Relaxed structures: Pm-3m HoHg(100) on Fm-3m ScSe(100)

9 cells of HoHg(100) on 8 of ScSe(100), with [001] along [001]; the film is strained by −0.7% and −0.7% in the plane and +0.9% along its normal. The learned potential PET-MAD placed the film on the substrate, for up to three pairs of terminations. DFT then relaxed up to 6 Å on each side of the interface, with the rest of the substrate held and the rest of the film rigid, and the same atoms of each slab alone.

The interface (36 Hg, 36 Ho, 40 Sc and 40 Se atoms), relaxed in r2SCAN+rVV10:
152
Lattice="7.7129 7.7129 0 -7.7129 7.7129 0 0 0 40.32" pbc="T T F"
Se -1.93 5.774 6.797
Se 1.926 5.774 6.797
Se -5.786 9.631 6.797
Se -1.93 9.631 6.797
Se 1.926 9.631 6.797
Se 5.783 9.631 6.797
Se -1.93 13.487 6.797
Se 1.926 13.487 6.797
Sc -0.002 3.846 7.153
Sc -3.858 7.703 7.153
Sc -0.002 7.703 7.153
Sc 3.855 7.703 7.153
Sc -3.858 11.559 7.153
Sc -0.002 11.559 7.153
Sc 3.855 11.559 7.153
Sc -0.002 15.416 7.153
Sc -1.929 5.774 9.58
Sc 1.927 5.774 9.58
Sc -5.785 9.631 9.58
Sc -1.929 9.631 9.58
Sc 1.927 9.631 9.58
Sc 5.784 9.631 9.58
Sc -1.929 13.487 9.58
Sc 1.927 13.487 9.58
Se -0.003 3.847 9.72
Se -3.859 7.703 9.72
Se -0.003 7.703 9.72
Se 3.854 7.703 9.72
Se -3.859 11.56 9.72
Se -0.003 11.56 9.72
Se 3.854 11.56 9.72
Se -0.003 15.416 9.72
Sc 0 0 12.37
Se -1.928 1.928 12.37
Se 1.928 1.928 12.37
Sc -3.856 3.856 12.37
Sc 0 3.856 12.37
Sc 3.856 3.856 12.37
Se -5.785 5.785 12.37
Se -1.928 5.785 12.37
Se 1.928 5.785 12.37
Se 5.785 5.785 12.37
Sc -3.856 7.713 12.37
Sc 0 7.713 12.37
Sc 3.856 7.713 12.37
Se -1.928 9.641 12.37
Se 1.928 9.641 12.37
Sc 0 11.569 12.37
Se -3.849 3.856 15.017
Se -0.001 3.872 15.024
Se -7.705 7.71 15.003
Se -3.838 7.713 15.03
Se 3.842 7.713 15.017
Se -3.847 11.564 15.017
Se -0.001 11.552 15.027
Se 0 7.713 15.071
Sc -1.949 1.949 15.185
Sc -5.753 5.754 15.203
Sc 5.762 5.761 15.189
Sc -5.755 9.669 15.199
Sc -1.914 5.797 15.431
Sc 1.92 5.793 15.4
Sc -1.914 9.627 15.441
Sc 1.919 9.631 15.411
Sc 0.021 3.822 17.632
Sc 3.832 3.891 17.619
Sc -7.703 7.711 17.582
Sc -3.863 7.709 17.646
Sc 3.902 7.71 17.617
Sc 0.021 11.595 17.638
Sc 3.851 11.553 17.619
Sc -0.014 7.722 17.738
Se -1.92 1.932 17.893
Se -5.767 5.782 17.917
Se -5.766 9.639 17.912
Se -1.918 13.49 17.896
Se 1.901 5.83 18.225
Se 1.914 9.602 18.236
Se -1.897 5.791 18.261
Se -1.911 9.641 18.275
Ho -2.462 2.531 20.572
Ho -5.092 5.167 20.581
Ho 0.069 5.252 20.606
Ho -2.384 7.694 20.621
Ho 2.51 7.695 20.6
Ho 0.068 10.144 20.614
Ho -5.074 10.214 20.577
Ho -2.45 12.849 20.572
Ho -7.636 7.696 20.947
Hg 0.087 2.687 22.332
Hg 2.677 5.093 22.334
Hg 5.086 7.691 22.32
Hg 2.674 10.292 22.342
Hg -2.517 5.097 22.357
Hg -4.942 7.691 22.375
Hg -2.514 10.286 22.364
Hg 0.084 12.708 22.352
Hg 0.076 7.694 22.567
Ho -2.481 2.541 24.238
Ho -5.065 5.123 24.246
Ho -5.068 10.262 24.244
Ho -2.486 12.843 24.24
Ho 0.084 5.109 24.267
Ho -7.636 7.693 24.258
Ho -2.499 7.692 24.275
Ho 2.667 7.691 24.262
Ho 0.084 10.275 24.271
Hg 0.082 2.55 26.032
Hg -2.488 5.121 26.032
Hg 2.653 5.121 26.032
Hg -5.059 7.692 26.032
Hg 0.082 7.692 26.032
Hg 5.224 7.692 26.032
Hg -2.488 10.263 26.032
Hg 2.653 10.263 26.032
Hg 0.082 12.834 26.032
Ho -2.488 2.55 27.878
Ho -5.059 5.121 27.878
Ho 0.082 5.121 27.878
Ho -7.63 7.692 27.878
Ho -2.488 7.692 27.878
Ho 2.653 7.692 27.878
Ho -5.059 10.263 27.878
Ho 0.082 10.263 27.878
Ho -2.488 12.834 27.878
Hg 0.084 2.556 29.777
Hg -2.487 5.127 29.777
Hg 2.655 5.127 29.777
Hg -5.058 7.698 29.777
Hg 0.084 7.698 29.777
Hg 5.226 7.698 29.777
Hg -2.487 10.269 29.777
Hg 2.655 10.269 29.777
Hg 0.084 12.84 29.777
Ho -2.488 2.545 31.67
Ho -5.059 5.116 31.67
Ho 0.083 5.116 31.67
Ho -7.63 7.687 31.67
Ho -2.488 7.687 31.67
Ho 2.654 7.687 31.67
Ho -5.059 10.258 31.67
Ho 0.083 10.258 31.67
Ho -2.488 12.829 31.67
Hg 0.08 2.544 33.373
Hg -2.491 5.115 33.373
Hg 2.651 5.115 33.373
Hg -5.061 7.686 33.373
Hg 0.08 7.686 33.373
Hg 5.222 7.686 33.373
Hg -2.491 10.257 33.373
Hg 2.651 10.257 33.373
Hg 0.08 12.828 33.373

The strained slab of Pm-3m HoHg(100) alone (36 Hg and 36 Ho atoms), relaxed in r2SCAN+rVV10:
72
Lattice="7.7129 7.7129 0 -7.7129 7.7129 0 0 0 26.88" pbc="T T F"
Ho -2.482 2.553 7.259
Ho -5.054 5.125 7.26
Ho 0.09 5.125 7.26
Ho -7.625 7.696 7.259
Ho -2.481 7.696 7.26
Ho 2.661 7.696 7.259
Ho -5.051 10.268 7.259
Ho 0.089 10.268 7.259
Ho -2.48 12.84 7.26
Hg 0.089 2.554 8.839
Hg -2.482 5.124 8.838
Hg 2.661 5.126 8.841
Hg -5.054 7.697 8.838
Hg 0.09 7.697 8.84
Hg 5.23 7.697 8.846
Hg -2.482 10.268 8.842
Hg 2.66 10.266 8.84
Hg 0.089 12.839 8.844
Ho -2.482 2.554 10.79
Ho -5.052 5.125 10.789
Ho 0.088 5.125 10.789
Ho -7.624 7.695 10.79
Ho -2.483 7.696 10.789
Ho 2.659 7.696 10.79
Ho -5.055 10.267 10.79
Ho 0.089 10.267 10.79
Ho -2.483 12.837 10.791
Hg 0.088 2.554 12.567
Hg -2.483 5.125 12.567
Hg 2.659 5.125 12.567
Hg -5.054 7.696 12.567
Hg 0.088 7.696 12.567
Hg 5.23 7.696 12.567
Hg -2.483 10.267 12.567
Hg 2.659 10.267 12.567
Hg 0.088 12.838 12.567
Ho -2.483 2.554 14.414
Ho -5.054 5.125 14.414
Ho 0.088 5.125 14.414
Ho -7.625 7.696 14.414
Ho -2.483 7.696 14.414
Ho 2.659 7.696 14.414
Ho -5.054 10.267 14.414
Ho 0.088 10.267 14.414
Ho -2.483 12.838 14.414
Hg 0.089 2.56 16.312
Hg -2.482 5.131 16.312
Hg 2.66 5.131 16.312
Hg -5.053 7.702 16.312
Hg 0.089 7.702 16.312
Hg 5.231 7.702 16.312
Hg -2.482 10.273 16.312
Hg 2.66 10.273 16.312
Hg 0.089 12.844 16.312
Ho -2.482 2.549 18.206
Ho -5.053 5.12 18.206
Ho 0.089 5.12 18.206
Ho -7.624 7.691 18.206
Ho -2.482 7.691 18.206
Ho 2.66 7.691 18.206
Ho -5.053 10.261 18.206
Ho 0.089 10.261 18.206
Ho -2.482 12.832 18.206
Hg 0.086 2.547 19.909
Hg -2.485 5.119 19.909
Hg 2.657 5.119 19.909
Hg -5.056 7.689 19.909
Hg 0.086 7.689 19.909
Hg 5.228 7.689 19.909
Hg -2.485 10.26 19.909
Hg 2.657 10.26 19.909
Hg 0.086 12.831 19.909

The interface (36 Hg, 36 Ho, 40 Sc and 40 Se atoms), relaxed in r2SCAN+rVV10:
152
Lattice="7.7129 7.7129 0 -7.7129 7.7129 0 0 0 40.32" pbc="T T F"
Se -1.93 5.774 6.767
Se 1.926 5.774 6.767
Se -5.786 9.631 6.767
Se -1.93 9.631 6.767
Se 1.926 9.631 6.767
Se 5.783 9.631 6.767
Se -1.93 13.487 6.767
Se 1.926 13.487 6.767
Sc -0.002 3.846 7.123
Sc -3.858 7.703 7.123
Sc -0.002 7.703 7.123
Sc 3.855 7.703 7.123
Sc -3.858 11.559 7.123
Sc -0.002 11.559 7.123
Sc 3.855 11.559 7.123
Sc -0.002 15.416 7.123
Sc -1.929 5.774 9.549
Sc 1.927 5.774 9.549
Sc -5.785 9.631 9.549
Sc -1.929 9.631 9.549
Sc 1.927 9.631 9.549
Sc 5.784 9.631 9.549
Sc -1.929 13.487 9.549
Sc 1.927 13.487 9.549
Se -0.003 3.847 9.69
Se -3.859 7.703 9.69
Se -0.003 7.703 9.69
Se 3.854 7.703 9.69
Se -3.859 11.56 9.69
Se -0.003 11.56 9.69
Se 3.854 11.56 9.69
Se -0.003 15.416 9.69
Sc 0 0 12.339
Se -1.928 1.928 12.339
Se 1.928 1.928 12.339
Sc -3.856 3.856 12.339
Sc 0 3.856 12.339
Sc 3.856 3.856 12.339
Se -5.785 5.785 12.339
Se -1.928 5.785 12.339
Se 1.928 5.785 12.339
Se 5.785 5.785 12.339
Sc -3.856 7.713 12.339
Sc 0 7.713 12.339
Sc 3.856 7.713 12.339
Se -1.928 9.641 12.339
Se 1.928 9.641 12.339
Sc 0 11.569 12.339
Sc -1.923 1.931 15.071
Sc 1.931 1.933 15.069
Se -3.851 3.852 15.085
Se -0.002 3.861 15.118
Se 3.86 3.866 15.059
Sc -5.766 5.787 15.102
Sc -1.932 5.787 15.095
Sc 1.915 5.787 15.066
Se -7.701 7.712 15.142
Se -3.851 7.723 15.084
Se -0.002 7.714 15.118
Se 3.86 7.709 15.06
Sc -1.922 9.644 15.07
Sc 1.931 9.643 15.071
Se 0.012 11.576 15.14
Sc -1.91 13.499 15.065
Se 1.949 5.788 17.746
Se 5.77 5.788 17.746
Se 1.946 9.64 17.749
Se 5.788 9.632 17.743
Se -5.768 9.652 17.746
Se -1.925 9.659 17.742
Se -5.668 5.791 17.795
Se -2.009 5.79 17.788
Sc 3.862 7.726 17.797
Sc -3.851 11.566 17.795
Sc -0.037 3.892 17.956
Sc -0.036 7.687 17.958
Sc -7.652 7.671 18.084
Sc 0.063 11.621 18.068
Sc -3.83 7.853 18.793
Sc 3.886 11.444 18.799
Hg 1.287 5.807 20.58
Hg 3.964 8.463 20.63
Hg -3.751 10.859 20.63
Hg -1.07 13.524 20.58
Hg -1.206 3.279 20.664
Hg -1.207 8.332 20.662
Hg -6.297 8.35 20.687
Hg 1.411 10.977 20.684
Hg -3.732 5.802 20.878
Ho 3.964 5.805 22.202
Ho 1.396 3.26 22.292
Ho 1.396 8.353 22.287
Ho 6.531 8.363 22.295
Ho -1.184 10.962 22.294
Ho 1.353 13.519 22.328
Ho -1.122 5.807 22.355
Ho -3.745 8.398 22.413
Ho 3.966 10.924 22.413
Hg 3.964 8.328 24.133
Hg 1.37 10.94 24.149
Hg -3.748 10.997 24.134
Hg -1.15 3.223 24.155
Hg -3.749 5.805 24.156
Hg 1.433 5.808 24.219
Hg -6.342 8.385 24.151
Hg -1.148 8.391 24.156
Hg -1.202 13.52 24.197
Ho 1.397 3.236 25.981
Ho -1.174 5.807 25.981
Ho 3.968 5.807 25.981
Ho -3.745 8.378 25.981
Ho 1.397 8.377 25.981
Ho 6.539 8.377 25.981
Ho -1.174 10.948 25.981
Ho 3.968 10.948 25.981
Ho 1.397 13.519 25.981
Hg -1.174 3.236 27.828
Hg -3.745 5.807 27.828
Hg 1.397 5.807 27.828
Hg -6.316 8.378 27.828
Hg -1.174 8.377 27.828
Hg 3.968 8.377 27.828
Hg -3.745 10.949 27.828
Hg 1.397 10.948 27.828
Hg -1.174 13.519 27.828
Ho 1.399 3.232 29.698
Ho -1.172 5.803 29.698
Ho 3.97 5.803 29.698
Ho -3.743 8.374 29.698
Ho 1.399 8.374 29.698
Ho 6.541 8.374 29.698
Ho -1.172 10.945 29.698
Ho 3.97 10.945 29.698
Ho 1.399 13.516 29.698
Hg -1.176 3.233 31.683
Hg -3.746 5.805 31.683
Hg 1.395 5.804 31.683
Hg -6.317 8.375 31.683
Hg -1.176 8.375 31.683
Hg 3.966 8.375 31.683
Hg -3.746 10.946 31.683
Hg 1.395 10.946 31.683
Hg -1.176 13.517 31.683
Ho 1.399 3.228 33.433
Ho -1.172 5.799 33.433
Ho 3.97 5.799 33.433
Ho -3.743 8.37 33.433
Ho 1.399 8.37 33.433
Ho 6.541 8.37 33.433
Ho -1.172 10.941 33.433
Ho 3.97 10.941 33.433
Ho 1.399 13.511 33.433

The strained slab of Pm-3m HoHg(100) alone (36 Hg and 36 Ho atoms), relaxed in r2SCAN+rVV10:
72
Lattice="7.7129 7.7129 0 -7.7129 7.7129 0 0 0 26.88" pbc="T T F"
Hg -1.157 3.24 7.054
Hg -3.729 5.81 7.052
Hg 1.414 5.81 7.053
Hg -6.303 8.385 7.053
Hg -1.158 8.382 7.052
Hg 3.984 8.38 7.053
Hg -3.731 10.955 7.053
Hg 1.413 10.953 7.052
Hg -1.161 13.525 7.053
Ho 1.413 3.24 8.777
Ho -1.158 5.812 8.774
Ho 3.984 5.811 8.777
Ho -3.729 8.382 8.773
Ho 1.413 8.382 8.774
Ho 6.555 8.382 8.776
Ho -1.158 10.953 8.774
Ho 3.984 10.953 8.774
Ho 1.413 13.524 8.772
Hg -1.16 3.244 10.639
Hg -3.731 5.814 10.638
Hg 1.411 5.814 10.639
Hg -6.3 8.384 10.638
Hg -1.159 8.384 10.637
Hg 3.982 8.385 10.639
Hg -3.729 10.954 10.639
Hg 1.412 10.957 10.637
Hg -1.158 13.526 10.638
Ho 1.412 3.242 12.463
Ho -1.158 5.813 12.463
Ho 3.983 5.813 12.463
Ho -3.729 8.384 12.463
Ho 1.412 8.384 12.463
Ho 6.554 8.384 12.463
Ho -1.158 10.955 12.463
Ho 3.983 10.955 12.463
Ho 1.412 13.526 12.463
Hg -1.158 3.242 14.31
Hg -3.729 5.813 14.31
Hg 1.412 5.813 14.31
Hg -6.3 8.384 14.31
Hg -1.158 8.384 14.31
Hg 3.983 8.384 14.31
Hg -3.729 10.955 14.31
Hg 1.412 10.955 14.31
Hg -1.158 13.526 14.31
Ho 1.414 3.238 16.18
Ho -1.157 5.809 16.18
Ho 3.985 5.809 16.18
Ho -3.728 8.38 16.18
Ho 1.414 8.38 16.18
Ho 6.556 8.38 16.18
Ho -1.157 10.951 16.18
Ho 3.985 10.951 16.18
Ho 1.414 13.522 16.18
Hg -1.16 3.24 18.165
Hg -3.731 5.811 18.165
Hg 1.411 5.811 18.165
Hg -6.302 8.382 18.165
Hg -1.16 8.382 18.165
Hg 3.982 8.382 18.165
Hg -3.731 10.953 18.165
Hg 1.411 10.953 18.165
Hg -1.16 13.524 18.165
Ho 1.415 3.234 19.915
Ho -1.156 5.805 19.915
Ho 3.986 5.805 19.915
Ho -3.727 8.376 19.915
Ho 1.415 8.376 19.915
Ho 6.557 8.376 19.915
Ho -1.156 10.947 19.915
Ho 3.986 10.947 19.915
Ho 1.415 13.518 19.915
